Relaxed structures: Fm-3m PbSe(100) on Fm-3m MgO(100)

1 cell of PbSe(100) on 2 of MgO(100), with [01-1] along [001]; the film is strained by −3.7% and −3.7% in the plane and +1.0% along its normal. The learned potential PET-MAD placed the film on the substrate, for up to three pairs of terminations. DFT then relaxed up to 6 Å on each side of the interface, with the rest of the substrate held and the rest of the film rigid, and the same atoms of each slab alone.

The strained slab of Fm-3m PbSe(100) alone (8 Pb and 8 Se atoms), relaxed in r2SCAN+rVV10:
16
Lattice="2.9591 2.9591 0 -2.9591 2.9591 0 0 0 35.84" pbc="T T F"
Se -0.023 2.953 7.133
Pb 2.931 2.955 7.124
Pb -0.023 2.956 10.067
Se 2.938 2.954 10.062
Se -0.027 2.959 13.269
Pb 2.932 2.959 13.269
Pb -0.027 2.959 16.372
Se 2.932 2.959 16.372
Se -0.027 2.959 19.475
Pb 2.932 2.959 19.475
Pb -0.027 2.959 22.578
Se 2.932 2.959 22.578
Se -0.027 2.962 25.787
Pb 2.93 2.963 25.779
Pb -0.016 2.942 28.716
Se -0.01 5.9 28.711
